Relaxed surfaces of Zr4CrV3As4 (P21/m)

Miller indices refer to the conventional cell with roughly a = 13.5 Å, b = 3.7 Å, c = 8.1 Å, beta = 89.8°. A slab's termination, or an adsorbate's site, needn't be the most stable one. Unless it was free, the lattice is the bulk crystal's, which may come from another functional.

A (201) slab (16 As, 4 Cr, 12 V and 16 Zr atoms), relaxed in r2SCAN:
48
Lattice="3.6664 0 0 0 21.0802 0 0 0 24.1627" pbc="T T F"
As 0.917 7.43 7.428
As 0.917 17.961 7.439
Zr 2.75 5.416 7.757
Zr 2.75 15.937 7.757
Zr 0.917 10.057 8.102
Zr 0.917 20.621 8.079
V 2.75 2.051 8.533
Cr 2.75 12.565 8.479
As 0.917 3.806 8.881
As 0.917 14.328 8.891
V 2.75 8.068 9.112
V 2.75 18.614 9.116
V 0.917 6.258 9.83
V 0.917 16.786 9.826
As 2.75 21.02 10.025
As 2.75 10.484 10.051
V 0.917 1.689 10.388
Cr 0.917 12.228 10.379
Zr 2.75 4.115 10.976
Zr 2.75 14.655 10.981
Zr 0.917 19.566 11.42
As 2.75 6.963 11.46
Zr 0.917 9.033 11.467
As 2.75 17.498 11.455
Zr 2.75 0.922 12.693
As 0.917 2.992 12.7
Zr 2.75 11.469 12.74
As 0.917 13.537 12.705
Zr 0.917 5.84 13.183
Zr 0.917 16.38 13.179
V 2.75 8.266 13.772
Cr 2.75 18.807 13.781
As 0.917 10.015 14.135
As 0.917 20.552 14.109
V 2.75 3.697 14.33
V 2.75 14.249 14.334
V 0.917 1.888 15.048
V 0.917 12.422 15.043
As 2.75 6.149 15.278
As 2.75 16.707 15.269
V 0.917 7.904 15.627
Cr 0.917 18.47 15.68
Zr 2.75 10.414 16.081
Zr 2.75 20.979 16.058
Zr 0.917 4.54 16.403
Zr 0.917 15.098 16.402
As 2.75 2.525 16.732
As 2.75 13.074 16.721

A (20-1) slab (16 As, 4 Cr, 12 V and 16 Zr atoms), relaxed in r2SCAN:
48
Lattice="3.6664 0 0 0 21.1473 0 0 0 24.1306" pbc="T T F"
As 2.75 10.294 7.424
As 2.75 20.829 7.488
Zr 0.917 12.319 7.744
Zr 0.917 1.714 7.782
Zr 2.75 7.625 8.073
Zr 2.75 18.132 8.062
V 0.917 5.117 8.525
V 0.917 15.69 8.543
As 2.75 3.363 8.863
As 2.75 13.933 8.876
V 0.917 9.634 9.089
Cr 0.917 20.179 9.125
Cr 2.75 0.924 9.816
V 2.75 11.48 9.808
As 0.917 7.226 10.023
As 0.917 17.784 10.032
V 2.75 5.471 10.398
V 2.75 16.044 10.418
Zr 0.917 3.079 10.984
Zr 0.917 13.615 10.99
As 0.917 0.209 11.423
Zr 2.75 8.693 11.434
As 0.917 10.756 11.426
Zr 2.75 19.282 11.421
As 2.75 4.17 12.705
Zr 0.917 6.233 12.697
As 2.75 14.718 12.706
Zr 0.917 16.792 12.708
Zr 2.75 1.312 13.141
Zr 2.75 11.848 13.147
V 0.917 9.454 13.733
V 0.917 20.03 13.712
As 2.75 7.699 14.109
As 2.75 18.291 14.097
V 0.917 3.447 14.324
Cr 0.917 14.003 14.313
V 2.75 5.291 15.043
Cr 2.75 15.895 15.004
As 0.917 0.993 15.255
As 0.917 11.564 15.267
V 2.75 9.809 15.604
V 2.75 20.384 15.587
Zr 0.917 7.3 16.059
Zr 0.917 17.943 16.066
Zr 2.75 13.213 16.347
Zr 2.75 2.607 16.387
As 0.917 15.245 16.641
As 0.917 4.631 16.708

A (10-1) slab (16 As, 4 Cr, 12 V and 16 Zr atoms), relaxed in r2SCAN with the first 19 atoms held:
48
Lattice="3.6664 0 0 0 15.8017 0 0 0 28.3986" pbc="T T F"
Zr 0.917 9.191 11.838
V 0.917 0.316 12.268
Zr 0.917 12.762 12.423
As 0.917 2.803 12.991
As 2.75 10.794 13.085
As 0.917 6.632 13.193
As 2.75 14.637 13.235
Zr 2.75 4.661 13.831
V 2.75 1.316 13.957
Zr 2.75 8.21 14.441
Cr 0.917 10.624 14.82
Cr 2.75 12.631 14.901
Zr 0.917 15.045 15.279
V 0.917 6.138 15.763
Zr 0.917 2.792 15.89
As 2.75 0.821 16.528
As 0.917 8.619 16.485
As 0.917 12.462 16.636
As 2.75 4.651 16.729
Zr 2.75 12.549 7.585
Cr 0.917 14.802 7.839
Cr 2.75 1.015 7.931
Zr 0.917 3.291 8.38
V 0.917 10.397 8.813
Zr 0.917 6.974 9.126
As 2.75 4.966 9.47
As 0.917 12.823 9.568
As 0.917 0.834 9.722
As 2.75 8.848 9.72
Zr 2.75 14.676 10.377
V 2.75 11.313 10.51
Zr 2.75 2.468 10.925
V 0.917 4.822 11.348
V 2.75 6.781 11.379
Zr 2.75 10.486 17.298
V 2.75 7.137 17.372
Zr 2.75 14.058 17.896
V 0.917 0.639 18.304
V 2.75 2.622 18.368
Zr 0.917 4.987 18.799
V 0.917 11.908 19.186
Zr 0.917 8.561 19.319
As 2.75 6.64 19.929
As 0.917 14.431 20.018
As 0.917 2.56 20.143
As 2.75 10.438 20.198
Zr 2.75 0.544 20.52
V 2.75 12.896 20.742

A (101) slab (16 As, 4 Cr, 12 V and 16 Zr atoms, net moment 0.4 μB), relaxed in r2SCAN with the first 19 atoms held:
48
Lattice="3.6664 0 0 0 15.7568 0 0 0 28.4766" pbc="T T F"
Zr 2.75 15.695 11.84
Cr 2.75 8.792 12.285
Zr 2.75 12.098 12.433
As 2.75 6.323 13.045
As 0.917 14.077 13.08
As 2.75 2.487 13.221
As 0.917 10.241 13.255
Zr 0.917 4.466 13.868
Cr 0.917 7.771 14.016
Zr 0.917 0.868 14.461
V 2.75 14.224 14.847
V 0.917 12.263 14.93
Zr 2.75 9.893 15.303
V 2.75 2.976 15.789
Zr 2.75 6.296 15.963
As 2.75 0.498 16.499
As 0.917 8.29 16.57
As 2.75 12.414 16.692
As 0.917 4.45 16.763
Zr 0.917 12.21 7.567
V 2.75 10.06 7.942
V 0.917 8.104 8.027
Zr 2.75 5.893 8.419
V 2.75 14.501 8.808
Zr 2.75 2.17 9.154
As 0.917 4.185 9.497
As 2.75 12.07 9.567
As 0.917 0.285 9.717
As 2.75 8.275 9.782
Zr 0.917 10.243 10.366
V 0.917 13.573 10.497
Zr 0.917 6.663 11
V 0.917 2.352 11.4
V 2.75 4.32 11.366
Zr 0.917 14.404 17.324
V 0.917 1.968 17.397
Zr 0.917 10.813 17.938
V 2.75 8.442 18.342
V 0.917 6.484 18.403
Zr 2.75 4.113 18.829
Cr 2.75 12.977 19.246
Zr 2.75 0.529 19.353
As 0.917 2.458 19.955
As 2.75 10.456 20.036
As 2.75 6.538 20.185
As 0.917 14.432 20.246
Zr 0.917 8.545 20.575
Cr 0.917 11.986 20.862

A (100) slab (8 As, 2 Cr, 6 V and 8 Zr atoms, net moment 0.3 μB), relaxed in r2SCAN with the first 10 atoms held:
24
Lattice="3.6664 0 0 0 8.0995 0 0 0 27.9449" pbc="T T F"
Zr 0.917 6.809 11.43
V 0.917 3.647 12.024
As 2.75 5.241 12.8
As 0.917 1.189 12.924
V 2.75 7.698 13.693
Zr 2.75 2.751 14.285
Zr 0.917 5.479 14.825
V 0.917 0.532 15.417
As 2.75 7.042 16.186
As 0.917 2.99 16.31
Zr 2.75 2.8 7.622
Zr 0.917 5.308 8.175
Cr 0.917 0.571 8.621
As 2.75 7.027 9.334
As 0.917 2.969 9.573
V 2.75 4.576 10.291
Zr 2.75 1.411 10.92
V 2.75 4.564 17.099
Zr 2.75 1.399 17.636
Zr 0.917 6.808 18.193
V 0.917 3.696 18.803
As 2.75 5.23 19.642
As 0.917 1.278 19.716
Cr 2.75 7.776 20.277

A (001) slab (16 As, 4 Cr, 12 V and 16 Zr atoms, net moment 5 μB), relaxed in r2SCAN with the first 20 atoms held:
48
Lattice="3.6664 0 0 0 13.5419 0 0 0 29.9164" pbc="T T F"
As 0.917 4.981 11.81
As 0.917 11.765 11.829
V 0.917 2.474 12.464
V 0.917 9.265 12.481
V 2.75 4.199 13.402
V 2.75 10.989 13.419
As 2.75 1.698 14.054
As 2.75 8.483 14.073
Zr 0.917 6.457 14.305
Zr 0.917 13.214 14.317
Zr 0.917 3.097 15.599
Zr 0.917 9.848 15.645
As 2.75 5.092 15.862
As 2.75 11.863 15.894
Cr 2.75 0.83 16.511
V 2.75 7.582 16.527
V 0.917 5.856 17.455
Cr 0.917 12.607 17.471
As 0.917 1.574 18.088
As 0.917 8.346 18.12
Zr 0.917 3.211 7.679
As 2.75 5.192 7.676
Zr 0.917 9.876 7.713
As 2.75 11.861 7.711
Cr 2.75 0.89 8.353
V 2.75 7.635 8.455
V 0.917 5.875 9.309
Cr 0.917 12.624 9.308
As 0.917 1.583 9.999
As 0.917 8.355 10.031
Zr 2.75 3.623 10.212
Zr 2.75 10.36 10.274
Zr 2.75 0.249 11.574
Zr 2.75 7.01 11.578
Zr 2.75 3.594 18.339
Zr 2.75 10.339 18.385
Zr 2.75 0.223 19.675
Zr 2.75 6.976 19.687
As 0.917 4.94 19.9
As 0.917 11.717 19.919
V 0.917 2.452 20.604
V 0.917 9.222 20.616
V 2.75 4.197 21.476
V 2.75 10.981 21.501
As 2.75 1.707 22.216
Zr 0.917 6.443 22.239
As 2.75 8.469 22.222
Zr 0.917 13.228 22.232

A (30-1) slab (24 As, 6 Cr, 18 V and 24 Zr atoms), relaxed in r2SCAN:
72
Lattice="3.6664 0 0 0 27.8554 0 0 0 27.0179" pbc="T T F"
As 2.75 24.653 7.482
As 2.75 17.585 7.588
V 0.917 19.34 7.67
Zr 2.75 21.916 7.65
Cr 2.75 15.064 8.179
Zr 0.917 26.582 8.176
V 0.917 23.688 8.999
Zr 2.75 11.892 9.384
As 0.917 13.945 9.521
As 0.917 21.149 9.498
As 2.75 0.119 9.58
V 0.917 1.916 9.599
Zr 2.75 4.436 9.593
As 2.75 7.213 9.556
Zr 0.917 16.925 9.645
V 2.75 19.373 9.558
V 2.75 25.383 10.042
Zr 0.917 9.249 10.098
Cr 0.917 6.237 11.026
Zr 2.75 22.336 11.155
V 2.75 1.905 11.496
As 0.917 3.696 11.451
V 0.917 12.227 11.533
Zr 2.75 14.782 11.466
As 2.75 17.65 11.532
As 0.917 24.361 11.49
Zr 0.917 27.261 11.597
As 2.75 10.449 11.687
Zr 0.917 19.683 11.971
Cr 2.75 7.892 12.085
V 0.917 16.641 12.977
Zr 2.75 4.874 13.12
As 0.917 14.043 13.387
Zr 2.75 25.111 13.363
As 2.75 0.168 13.49
As 0.917 6.91 13.528
V 2.75 12.274 13.492
V 0.917 22.66 13.525
As 2.75 20.89 13.63
Zr 0.917 9.823 13.654
Zr 0.917 2.204 13.898
V 2.75 18.293 14.04
Cr 0.917 27.042 14.932
Zr 2.75 15.251 15.046
As 0.917 24.485 15.331
Zr 2.75 7.673 15.42
V 0.917 5.173 15.522
As 2.75 10.572 15.527
As 0.917 17.284 15.485
V 2.75 22.707 15.484
As 2.75 3.383 15.566
Zr 0.917 20.152 15.551
Zr 0.917 12.598 15.862
Cr 2.75 0.841 15.992
Zr 2.75 25.685 16.919
V 0.917 9.551 16.975
Zr 0.917 2.643 17.425
V 2.75 5.163 17.419
As 0.917 6.96 17.437
Zr 2.75 18.009 17.372
As 2.75 13.785 17.519
V 0.917 15.561 17.46
As 2.75 20.988 17.497
As 0.917 27.721 17.461
Zr 0.917 23.042 17.633
V 2.75 11.246 18.018
Zr 2.75 8.352 18.841
Cr 0.917 19.869 18.838
V 2.75 15.594 19.347
Zr 0.917 13.018 19.367
As 0.917 17.349 19.429
As 0.917 10.281 19.536

A (10-2) slab (24 As, 6 Cr, 18 V and 24 Zr atoms, net moment 2.6 μB), relaxed in r2SCAN with the first 29 atoms held:
72
Lattice="3.6664 0 0 0 28.294 0 0 0 26.7675" pbc="T T F"
V 0.917 18.503 11.29
V 0.917 7.874 11.377
As 0.917 10.457 11.468
Zr 2.75 16.079 11.487
As 2.75 24.706 11.514
Zr 2.75 12.474 11.796
Zr 0.917 4.662 12.32
Zr 0.917 1.072 12.599
As 0.917 20.699 12.64
As 2.75 6.67 12.678
V 2.75 9.259 12.769
Cr 2.75 26.933 12.824
Cr 0.917 24.967 13.238
V 0.917 14.348 13.293
As 2.75 2.908 13.422
As 0.917 16.937 13.384
Zr 2.75 22.535 13.463
Zr 2.75 18.944 13.742
Zr 0.917 11.133 14.266
As 0.917 27.195 14.547
Zr 0.917 7.528 14.575
As 2.75 13.15 14.594
V 2.75 15.732 14.685
V 2.75 5.104 14.772
V 0.917 3.184 15.167
V 0.917 20.85 15.253
As 0.917 23.432 15.344
Zr 2.75 0.76 15.363
As 2.75 9.388 15.391
As 0.917 25.886 7.521
V 0.917 23.363 7.627
Zr 2.75 27.794 8.101
Zr 0.917 20.056 8.63
As 2.75 22.038 8.693
As 0.917 7.724 8.781
Zr 0.917 16.285 8.802
Cr 2.75 13.986 8.925
V 2.75 24.67 8.895
Cr 0.917 12.004 9.286
As 2.75 18.175 9.449
V 0.917 1.37 9.457
As 0.917 3.936 9.511
Zr 2.75 9.548 9.578
Zr 2.75 5.992 9.859
Zr 0.917 26.493 10.406
As 2.75 0.215 10.748
As 0.917 14.214 10.701
Zr 0.917 22.86 10.678
V 2.75 2.8 10.808
V 2.75 20.427 10.825
Zr 2.75 25.436 15.677
Zr 0.917 17.616 16.201
Zr 0.917 14.022 16.489
As 2.75 19.625 16.543
As 0.917 5.434 16.594
V 2.75 22.188 16.57
Cr 2.75 11.601 16.778
Cr 0.917 9.631 17.15
V 0.917 27.258 17.156
As 0.917 1.596 17.328
Zr 2.75 7.324 17.273
As 2.75 15.866 17.254
Zr 2.75 3.563 17.417
Zr 0.917 24.044 18.116
V 2.75 0.301 18.427
Zr 0.917 20.448 18.439
As 0.917 11.855 18.536
As 2.75 26.079 18.506
V 2.75 18.018 18.656
V 0.917 16.048 19.023
Zr 2.75 13.759 19.087
As 2.75 22.309 19.171

A (102) slab (24 As, 6 Cr, 18 V and 24 Zr atoms), relaxed in r2SCAN:
72
Lattice="3.6664 0 0 0 28.2439 0 0 0 26.1592" pbc="T T F"
Zr 2.75 19.078 7.664
As 0.917 17.123 7.755
As 2.75 3.084 7.926
Zr 2.75 22.89 7.914
Cr 0.917 14.519 7.955
V 0.917 25.107 8.077
V 2.75 27.066 8.446
As 2.75 6.857 8.529
As 0.917 20.954 8.497
V 2.75 9.37 8.631
Zr 0.917 1.252 8.699
Zr 0.917 4.838 8.925
Zr 2.75 12.692 9.505
As 0.917 10.673 9.735
Zr 2.75 16.314 9.679
As 2.75 24.905 9.837
V 0.917 8.01 9.902
V 0.917 18.742 9.907
V 2.75 20.637 10.351
Cr 2.75 2.964 10.487
As 2.75 0.41 10.576
As 0.917 14.458 10.6
Zr 0.917 23.027 10.559
Zr 0.917 26.659 10.904
Zr 2.75 6.169 11.367
As 0.917 4.165 11.723
Zr 2.75 9.809 11.685
As 2.75 18.406 11.664
Cr 0.917 1.574 11.874
V 0.917 12.216 11.889
V 2.75 14.154 12.316
V 2.75 24.745 12.414
As 0.917 7.924 12.513
Zr 0.917 16.541 12.523
As 2.75 22.173 12.454
Zr 0.917 20.187 12.761
Zr 2.75 27.924 13.398
Zr 2.75 3.326 13.636
As 2.75 11.943 13.646
V 0.917 23.365 13.744
As 0.917 25.938 13.704
V 0.917 5.713 13.843
V 2.75 7.651 14.27
Cr 2.75 18.292 14.285
As 2.75 15.702 14.436
As 0.917 1.46 14.495
Zr 0.917 10.058 14.473
Zr 0.917 13.698 14.792
Zr 2.75 21.452 15.255
As 2.75 5.409 15.559
As 0.917 19.457 15.583
Zr 2.75 25.084 15.599
Cr 0.917 16.903 15.672
V 0.917 27.474 15.807
V 2.75 1.125 16.252
V 2.75 11.857 16.257
As 0.917 23.205 16.322
As 2.75 9.194 16.423
Zr 0.917 3.552 16.48
Zr 0.917 7.175 16.654
Zr 2.75 15.029 17.234
V 0.917 10.497 17.527
Zr 2.75 18.615 17.46
As 0.917 13.009 17.63
V 0.917 21.044 17.713
As 2.75 27.156 17.662
V 2.75 23.004 18.081
Cr 2.75 5.347 18.203
As 0.917 16.783 18.233
Zr 0.917 25.22 18.245
As 2.75 2.743 18.403
Zr 0.917 0.788 18.495

A (301) slab (24 As, 6 Cr, 18 V and 24 Zr atoms, net moment 0.2 μB), relaxed in r2SCAN with the first 32 atoms held:
72
Lattice="3.6664 0 0 0 27.7791 0 0 0 26.9993" pbc="T T F"
Zr 0.917 11.671 11.448
As 2.75 22.722 11.406
As 2.75 2.093 11.52
As 0.917 8.793 11.51
Cr 2.75 14.152 11.499
V 0.917 24.485 11.509
As 0.917 15.891 11.613
Zr 2.75 26.974 11.603
Zr 2.75 6.763 11.984
V 0.917 18.481 12.048
V 2.75 9.807 12.959
Zr 0.917 21.525 13.023
Zr 0.917 1.314 13.405
As 2.75 12.396 13.394
V 2.75 3.803 13.498
Cr 0.917 14.136 13.508
As 2.75 19.495 13.497
As 0.917 26.195 13.487
As 0.917 5.566 13.602
Zr 2.75 16.617 13.559
Zr 2.75 24.158 13.919
V 0.917 8.151 14.013
V 2.75 27.209 14.942
Zr 0.917 11.201 15.036
As 2.75 2.014 15.354
Zr 0.917 18.743 15.397
Cr 2.75 21.224 15.447
V 0.917 3.778 15.458
As 2.75 9.165 15.469
As 0.917 15.865 15.459
Zr 2.75 6.267 15.551
As 0.917 22.963 15.561
As 0.917 1.798 7.482
Cr 2.75 7.096 7.594
As 0.917 8.864 7.587
Zr 0.917 4.511 7.659
V 0.917 11.346 8.219
Zr 2.75 27.663 8.194
V 2.75 2.752 9.012
Zr 0.917 14.499 9.213
As 2.75 5.309 9.488
Cr 0.917 7.079 9.528
As 2.75 12.478 9.472
As 0.917 19.147 9.493
Zr 2.75 9.564 9.613
Zr 0.917 21.906 9.582
V 2.75 24.494 9.573
As 0.917 26.275 9.597
Zr 2.75 17.089 10.031
V 0.917 1.088 10.059
V 2.75 20.141 10.988
Zr 0.917 4.132 11.146
Zr 2.75 13.837 15.898
V 0.917 25.556 15.992
Zr 0.917 0.802 16.94
V 2.75 16.871 16.928
Zr 0.917 8.399 17.37
As 2.75 19.47 17.374
Zr 2.75 23.804 17.376
As 0.917 5.456 17.504
V 2.75 10.891 17.453
As 0.917 12.657 17.515
Cr 0.917 21.257 17.469
As 2.75 26.538 17.496
Zr 2.75 3.441 17.672
V 0.917 15.198 17.971
V 2.75 6.614 18.754
Zr 0.917 18.09 18.792
V 0.917 10.857 19.327
As 2.75 9.097 19.423
Zr 2.75 13.43 19.353
As 2.75 16.163 19.495

A (110) slab (24 As, 6 Cr, 18 V and 24 Zr atoms), relaxed in r2SCAN:
72
Lattice="8.0995 0 0 0.0437 14.0294 0 0 0 25.491" pbc="T T F"
Zr 6.659 10.007 7.678
As 1.104 11.144 7.723
As 5.189 4.119 7.86
V 3.61 10.268 7.914
V 7.619 5.073 8.345
Zr 2.898 5.522 8.401
Cr 0.492 13.614 8.398
Zr 5.347 13.12 8.494
As 2.973 0.487 8.675
As 7.019 7.497 8.664
V 4.525 8.28 9.139
Zr 1.376 8.819 9.21
Zr 6.735 2.386 9.33
V 3.693 2.841 9.516
As 1.2 3.685 9.505
As 5.208 10.728 9.747
Cr 7.673 11.528 9.78
Zr 2.683 12.088 9.987
Zr 5.438 5.645 10.212
V 0.484 6.152 10.386
As 7.055 13.942 10.449
As 2.911 7.026 10.605
V 4.533 0.717 10.791
Zr 1.418 1.313 10.849
Zr 6.763 8.86 11.06
V 3.595 9.457 11.219
As 5.222 3.173 11.449
As 1.094 10.319 11.431
V 7.691 4.024 11.58
Zr 2.699 4.564 11.766
Zr 5.481 12.182 11.967
Cr 0.513 12.738 12.047
As 6.997 6.448 12.337
As 2.97 13.537 12.306
V 4.532 7.315 12.536
Zr 1.351 7.888 12.714
Zr 6.791 1.349 12.778
V 3.611 1.922 12.956
As 1.146 2.789 13.154
As 5.216 9.729 13.186
Cr 7.673 10.529 13.445
Zr 2.705 11.084 13.525
Zr 5.444 4.673 13.725
V 0.452 5.213 13.912
As 2.921 6.064 14.043
As 7.093 12.948 14.061
V 4.591 13.809 14.273
Zr 1.38 0.378 14.432
Zr 6.724 7.924 14.643
V 3.609 8.52 14.7
As 5.231 2.211 14.887
As 1.131 9.324 15.043
V 7.659 3.085 15.105
Zr 2.704 3.592 15.28
Zr 5.503 11.179 15.505
Cr 0.513 11.738 15.711
As 2.978 12.539 15.744
As 6.942 5.552 15.986
V 4.449 6.396 15.976
Zr 1.407 6.851 16.161
Zr 6.766 0.419 16.282
V 3.617 0.957 16.353
As 1.123 1.74 16.828
As 5.169 8.75 16.817
Zr 2.839 10.148 16.998
Zr 5.244 3.715 17.09
V 0.523 4.164 17.147
Cr 7.693 9.652 17.093
As 2.953 5.118 17.632
V 4.576 12.998 17.577
As 7.082 12.123 17.769
Zr 1.527 13.259 17.813

A (010) slab (24 As, 6 Cr, 18 V and 24 Zr atoms), relaxed in r2SCAN:
72
Lattice="8.0995 0 0 0.0437 13.5418 0 0 0 24.166" pbc="T T F"
As 7.047 1.702 7.327
As 5.18 5.081 7.436
As 7.015 8.448 7.423
As 5.185 11.825 7.39
Cr 7.699 12.7 7.412
Zr 1.362 3.127 7.577
Zr 2.736 6.366 7.634
Zr 1.355 9.727 7.623
Zr 2.804 13.099 7.587
V 4.513 2.626 7.68
V 7.702 6.002 7.708
V 4.498 9.388 7.713
Cr 0.463 0.86 9.227
Zr 5.431 0.299 9.271
As 2.902 1.696 9.311
Zr 6.777 3.65 9.308
Zr 5.444 7.063 9.338
Zr 6.736 10.432 9.308
As 1.116 11.875 9.298
V 3.597 4.245 9.397
As 1.154 5.11 9.403
V 0.497 7.655 9.419
As 2.94 8.481 9.391
V 3.596 11.05 9.391
As 7.022 1.609 11.132
Cr 7.677 12.658 11.143
V 4.522 2.49 11.161
Zr 1.392 3.089 11.166
As 5.214 5.009 11.166
V 7.661 5.914 11.192
Zr 2.724 6.467 11.195
As 6.984 8.436 11.172
V 4.529 9.323 11.184
Zr 1.368 9.901 11.181
As 5.215 11.834 11.163
Zr 2.704 13.24 11.157
Zr 5.439 0.3 13.007
Cr 0.466 0.882 13.021
As 2.928 1.706 13.001
Zr 6.774 3.64 12.983
V 3.614 4.217 12.981
As 1.159 5.104 12.992
Zr 5.419 7.073 12.97
V 0.482 7.626 12.972
As 2.928 8.531 12.998
Zr 6.751 10.452 12.998
V 3.621 11.05 13.004
As 1.121 11.931 13.032
V 7.647 5.885 14.745
V 4.548 2.491 14.773
As 5.203 5.059 14.774
Zr 2.699 6.477 14.826
As 6.989 8.43 14.762
V 4.546 9.295 14.768
As 7.027 1.666 14.865
Zr 1.407 3.108 14.857
Zr 1.366 9.89 14.856
As 5.241 11.844 14.854
Cr 7.68 12.681 14.938
Zr 2.712 13.241 14.893
Zr 6.789 3.812 16.541
V 3.645 4.152 16.451
Zr 5.406 7.175 16.531
V 0.441 7.537 16.457
V 3.63 10.913 16.485
Zr 5.34 0.442 16.577
Zr 6.781 10.412 16.587
As 1.128 5.092 16.741
As 2.962 8.458 16.728
Cr 0.443 0.84 16.752
As 2.958 1.715 16.773
As 1.096 11.839 16.838
